Relaxed structures: P-3m1 La2O3(0001) on P2/c GdTaO4(010)

4 cells of La2O3(0001) on 2 of GdTaO4(010), with [1-100] along [101]; the film is strained by +3.3% and −1.3% in the plane and −1.1% along its normal. The learned potential PET-MAD placed the film on the substrate, for up to three pairs of terminations. DFT then relaxed up to 6 Å on each side of the interface, with the rest of the substrate held and the rest of the film rigid, and the same atoms of each slab alone.

The interface (16 Gd, 24 La, 100 O and 16 Ta atoms), relaxed in r2SCAN+rVV10:
156
Lattice="-4.522 5.2896 0 -5.7599 -5.2896 0 0 0 51.84" pbc="T T F"
O -6.884 -2.409 6.521
O -8.848 -0.227 6.519
O -3.707 -0.227 6.519
O -6.265 2.881 6.521
Gd -5.607 -3.965 7.476
Gd -4.988 1.325 7.476
Ta -7.869 -1.321 7.625
Ta -2.728 -1.321 7.625
O -4.099 -2.564 8.364
O -6.494 -0.079 8.366
O -1.353 -0.079 8.366
O -3.481 2.725 8.364
O -6.846 -2.709 9.172
O -8.889 0.063 9.171
O -3.748 0.063 9.171
O -6.227 2.581 9.172
Ta -7.557 1.322 9.86
Ta -2.416 1.322 9.86
Gd -5.296 -1.321 10.21
Gd -4.677 3.968 10.21
O -4.219 -3.153 11.041
O -6.375 0.508 11.043
O -1.234 0.508 11.043
O -3.6 2.136 11.041
O -6.685 -2.105 11.934
O -9.048 -0.54 11.934
O -3.907 -0.54 11.934
O -6.066 3.185 11.934
Gd -5.605 -3.967 12.761
Gd -4.986 1.322 12.761
Ta -7.866 -1.322 13.154
Ta -2.725 -1.322 13.154
O -4.059 -2.6 13.872
O -6.532 -0.045 13.872
O -1.391 -0.045 13.872
O -3.44 2.689 13.872
O -6.842 -2.689 14.546
O -8.891 0.045 14.546
O -3.75 0.045 14.546
O -6.223 2.6 14.546
Ta -7.557 1.322 15.263
Ta -2.416 1.322 15.263
Gd -5.296 -1.322 15.657
Gd -4.677 3.967 15.657
O -4.216 -3.185 16.483
O -6.375 0.54 16.483
O -1.234 0.54 16.483
O -3.597 2.105 16.483
O -6.685 -2.105 17.396
O -9.048 -0.54 17.396
O -3.907 -0.54 17.396
O -6.066 3.185 17.396
Gd -5.605 -3.967 18.223
Gd -4.986 1.322 18.223
Ta -7.866 -1.322 18.616
Ta -2.725 -1.322 18.616
O -4.059 -2.6 19.334
O -6.532 -0.045 19.334
O -1.391 -0.045 19.334
O -3.44 2.689 19.334
O -6.842 -2.689 20.007
O -8.891 0.045 20.007
O -3.75 0.045 20.007
O -6.223 2.6 20.007
Ta -7.557 1.322 20.725
Ta -2.416 1.322 20.725
Gd -5.296 -1.322 21.118
Gd -4.677 3.967 21.118
O -4.216 -3.185 21.945
O -6.375 0.54 21.945
O -1.234 0.54 21.945
O -3.597 2.105 21.945
O -3.894 -0.529 22.848
O -6.678 -2.107 22.86
O -9.023 -0.52 22.863
O -6.072 3.176 22.904
Gd -5.604 -3.961 23.694
Gd -4.979 1.317 23.695
Ta -7.851 -1.322 24.07
Ta -2.752 -1.313 24.085
O -3.426 2.695 24.717
O -4.023 -2.624 24.777
O -6.552 -0.014 24.798
O -1.398 -0.038 24.779
O -6.816 -2.704 25.502
O -3.788 0.049 25.469
O -8.928 0.052 25.512
O -6.19 2.633 25.619
Ta -7.537 1.312 26.175
Ta -2.425 1.315 26.152
Gd -4.658 4.047 26.571
Gd -5.29 -1.323 26.776
O -3.487 2.299 27.305
O -4.1 -3.131 27.436
O -6.632 0.381 27.484
O -1.453 0.444 27.463
O -4.078 -0.374 28.47
O -6.445 -2.174 28.751
O -4.434 4.249 28.859
La -5.235 -4.055 29.445
La -2.412 -1.315 29.599
La -2.927 2.563 29.623
La -5.965 -0.032 29.867
O -7.544 1.764 30.118
O -1.581 0.753 30.846
O -7.959 -0.985 31.128
O -4.782 2.027 31.185
O -4.406 -1.353 31.251
La -7.227 1.781 32.614
La -4.275 4.274 32.644
La -6.391 -2.192 32.705
La -3.543 0.428 32.685
O -4.937 -4.039 33.178
O -2.006 -1.384 33.261
O -5.842 0.01 33.341
O -2.837 2.61 33.408
O -6.376 -2.232 35.114
O -3.496 0.413 35.114
O -7.197 1.736 35.114
O -4.317 4.38 35.114
La -4.919 -3.998 35.755
La -2.039 -1.353 35.755
La -5.74 -0.031 35.755
La -2.86 2.614 35.755
O -4.197 -1.795 37.228
O -7.899 -0.473 37.228
O -1.318 0.85 37.228
O -5.019 2.172 37.228
La -6.354 -2.23 38.7
La -3.474 0.415 38.7
La -7.175 1.737 38.7
La -4.295 4.382 38.7
O -4.898 -3.998 39.345
O -2.018 -1.353 39.345
O -5.719 -0.031 39.345
O -2.839 2.614 39.345
O -6.34 -2.228 41.107
O -3.46 0.417 41.107
O -7.161 1.739 41.107
O -4.281 4.384 41.107
La -4.887 -3.997 41.765
La -2.007 -1.352 41.765
La -5.708 -0.029 41.765
La -2.828 2.615 41.765
O -4.125 -1.786 43.241
O -7.826 -0.463 43.241
O -1.245 0.859 43.241
O -4.946 2.182 43.241
La -6.161 -2.215 44.776
La -3.281 0.429 44.776
La -6.982 1.752 44.776
La -4.102 4.396 44.776
O -4.715 -3.986 45.377
O -1.835 -1.341 45.377
O -5.536 -0.018 45.377
O -2.656 2.626 45.377

The strained slab of P-3m1 La2O3(0001) alone (24 La and 36 O atoms), relaxed in r2SCAN+rVV10:
60
Lattice="-4.522 5.2896 0 -5.7599 -5.2896 0 0 0 30.24" pbc="T T F"
O -6.495 -2.225 7.056
O -3.616 0.432 7.055
O -4.446 4.409 7.102
O -7.329 1.764 7.179
La -5.055 -3.974 7.681
La -2.163 -1.307 7.685
La -5.838 -0.04 7.673
La -2.979 2.636 7.66
O -1.374 0.876 9.15
O -4.293 -1.686 9.153
O -7.918 -0.514 9.184
O -5.014 2.187 9.194
La -6.376 -2.19 10.638
La -3.495 0.449 10.637
La -7.176 1.756 10.629
La -4.3 4.394 10.632
O -4.895 -3.97 11.25
O -2.028 -1.335 11.261
O -5.736 0.008 11.294
O -2.845 2.64 11.298
O -6.347 -2.202 13.062
O -3.467 0.443 13.062
O -7.168 1.765 13.062
O -4.288 4.41 13.062
La -4.89 -3.969 13.703
La -2.01 -1.324 13.703
La -5.711 -0.002 13.703
La -2.831 2.643 13.703
O -4.168 -1.766 15.176
O -7.87 -0.443 15.176
O -1.288 0.879 15.176
O -4.989 2.202 15.176
La -6.325 -2.2 16.649
La -3.445 0.444 16.649
La -7.146 1.767 16.649
La -4.266 4.412 16.649
O -4.869 -3.968 17.293
O -1.989 -1.323 17.293
O -5.69 -0.001 17.293
O -2.81 2.644 17.293
O -6.311 -2.198 19.055
O -3.431 0.446 19.055
O -7.132 1.769 19.055
O -4.252 4.413 19.055
La -4.858 -3.967 19.714
La -1.978 -1.322 19.714
La -5.679 0 19.714
La -2.799 2.645 19.714
O -4.096 -1.756 21.189
O -7.797 -0.434 21.189
O -1.216 0.889 21.189
O -4.917 2.211 21.189
La -6.132 -2.186 22.725
La -3.252 0.459 22.725
La -6.953 1.781 22.725
La -4.073 4.426 22.725
O -4.686 -3.956 23.326
O -1.806 -1.311 23.326
O -5.507 0.011 23.326
O -2.627 2.656 23.326
